Relaxed surfaces of CdS (F-43m)

Miller indices refer to the conventional cell with roughly a = 5.9 Å. A slab's termination, or an adsorbate's site, needn't be the most stable one. Unless it was free, the lattice is the bulk crystal's, which may come from another functional.

A (100) slab with S2 beyond the crystal's formula (Cd8S10), relaxed in r2SCAN:
18
Lattice="5.8746 0 0 0 5.8746 0 0 0 26.1293" pbc="T T F"
S 3.69 0.745 7.337
S 2.184 5.13 7.337
Cd 2.937 2.937 8.637
Cd 0 0 8.666
S 1.388 1.566 10.141
S 4.486 4.308 10.141
Cd 2.937 0 11.451
Cd 0 2.937 11.747
S 4.406 1.367 13.065
S 1.469 4.507 13.065
Cd 2.937 2.937 14.382
Cd 0 0 14.678
S 1.549 1.566 15.988
S 4.326 4.308 15.988
Cd 2.937 0 17.463
Cd 0 2.937 17.492
S 5.122 0.745 18.792
S 0.753 5.13 18.792

A (100) slab with Cd2 beyond the crystal's formula (Cd10S8), relaxed in r2SCAN:
18
Lattice="5.8746 0 0 0 5.8746 0 0 0 29.0666" pbc="T T F"
S 4.492 4.561 8.569
Cd 0.368 0.444 8.897
Cd 5.797 2.995 10.066
Cd 2.928 5.862 10.067
S 4.31 1.501 11.589
S 1.426 4.391 11.588
Cd 5.799 0.002 13.02
Cd 2.86 2.937 13.104
S 1.363 1.469 14.533
S 4.358 4.406 14.533
Cd 2.86 0 15.963
Cd 5.799 2.935 16.046
S 4.31 1.437 17.478
S 1.426 4.421 17.478
Cd 2.928 2.95 19
Cd 5.797 5.817 19.001
Cd 0.368 2.494 20.17
S 4.492 4.251 20.497

A (100) slab with S3 beyond the crystal's formula (Cd3S6), relaxed in r2SCAN:
9
Lattice="4.154 0 0 0 4.154 0 0 0 29.0666" pbc="T T F"
S 1.843 2.31 9.368
S 1.843 0.232 10.1
Cd 3.92 0.235 11.604
S 3.922 2.311 13.066
Cd 1.845 2.307 14.533
S 1.85 0.23 16.001
Cd 3.927 0.228 17.463
S 3.925 2.305 18.966
S 1.849 2.305 19.698

A (100) slab with S3 beyond the crystal's formula (Cd3S6), relaxed in r2SCAN:
9
Lattice="4.154 0 0 0 4.154 0 0 0 29.0666" pbc="T T F"
S 1.828 2.509 9.112
S 1.829 0.093 10.136
Cd 3.906 0.256 11.584
S 3.905 2.309 13.058
Cd 1.827 2.288 14.533
S 1.848 0.212 16.009
Cd 3.949 0.214 17.482
S 3.785 2.291 18.931
S 2.048 2.29 19.955
